Relaxed structures: C2/c Bi2Se3O10(100) on Fm-3m PbF2(111)

1 cell of Bi2Se3O10(100) on 4 of PbF2(111), with [010] along [1-21]; the film is strained by +3.8% and −2.7% in the plane and −0.8% along its normal. The learned potential PET-MAD placed the film on the substrate, for up to three pairs of terminations. DFT then relaxed up to 6 Å on each side of the interface, with the rest of the substrate held and the rest of the film rigid, and the same atoms of each slab alone.

The strained slab of C2/c Bi2Se3O10(100) alone (12 Bi, 60 O and 18 Se atoms), relaxed in r2SCAN+rVV10:
90
Lattice="0 7.2183 0 -8.335 0 0 0 0 35.84" pbc="T T F"
O -2.155 2.659 6.686
O -1.22 0.045 6.82
Se -2.264 1.181 7.292
O -3.843 0.598 7.43
O -6.8 3.363 8.832
Se -5.254 4.023 8.852
Se -1.038 5.212 8.851
O -2.023 1.326 9.029
O -2.662 5.613 9.168
Bi -3.886 0.212 9.701
O -0.069 6.352 9.684
O -4.361 2.93 9.858
O -5.385 5.338 9.988
Bi -8.295 2.022 10.066
O -0.963 3.988 10.122
O -6.132 0.485 11.318
O -1.854 2.059 11.592
Bi -7.297 5.753 11.599
O -6.966 2.938 11.688
Bi -3.271 3.809 11.681
O -2.764 6.809 11.652
O -0.232 0.345 12.217
O -4.472 2.108 12.48
Se -1.875 0.633 12.623
Se -6.13 1.727 12.571
O -0.945 4.956 12.943
O -5.123 4.758 12.975
O -2.466 3.245 14.076
O -6.563 6.589 14.078
Se -1.063 4.064 14.333
Se -5.217 5.677 14.349
O -8.046 3.16 14.608
O -3.813 6.493 14.608
O -5.336 4.785 15.74
O -1.163 4.98 15.71
Se -0.061 0.69 16.109
Se -4.223 1.826 16.099
O -1.74 0.417 16.215
O -5.883 2.207 16.168
Bi -7.179 3.854 16.98
Bi -2.995 5.92 16.97
O -3.45 2.991 17.093
O -7.588 6.734 17.068
O -4.254 0.553 17.306
O -0.054 1.97 17.32
O -1.07 4.19 18.568
O -5.176 5.598 18.575
O -5.986 3.166 18.791
O -1.853 6.645 18.819
Bi -6.438 0.226 18.913
Bi -2.263 2.301 18.906
O -3.551 3.953 19.725
O -7.707 5.737 19.674
Se -5.212 4.326 19.787
Se -1.051 5.471 19.782
O -8.278 1.149 20.183
O -4.1 1.347 20.151
O -1.383 2.98 21.286
O -5.621 6.855 21.284
Se -4.218 0.455 21.541
Se -0.037 2.067 21.557
O -6.968 2.884 21.816
O -2.866 6.769 21.816
O -0.156 1.175 22.948
O -4.318 1.371 22.918
Se -7.588 5.456 23.289
O -4.98 4.05 23.42
Se -3.294 4.377 23.391
O -0.853 5.835 23.664
Bi -6.181 2.344 24.153
O -6.62 6.534 24.249
Bi -2.141 0.379 24.299
O -2.564 3.184 24.326
O -7.579 4.079 24.314
O -3.374 5.691 24.588
O -4.17 0.794 25.844
O -0.239 2.14 25.854
O -5.153 3.219 26.017
Bi -5.563 5.98 26.032
Bi -1.25 4.041 26.196
O -1.067 6.967 26.242
O -6.792 0.533 26.694
O -7.367 4.916 26.848
Se -4.361 2.074 27.03
Se -0.085 0.877 27.074
O -2.801 2.671 27.167
O -0.655 3.806 28.408
Se -7.579 4.71 28.564
O -6.314 3.887 29.116
O -7.846 6.18 29.18
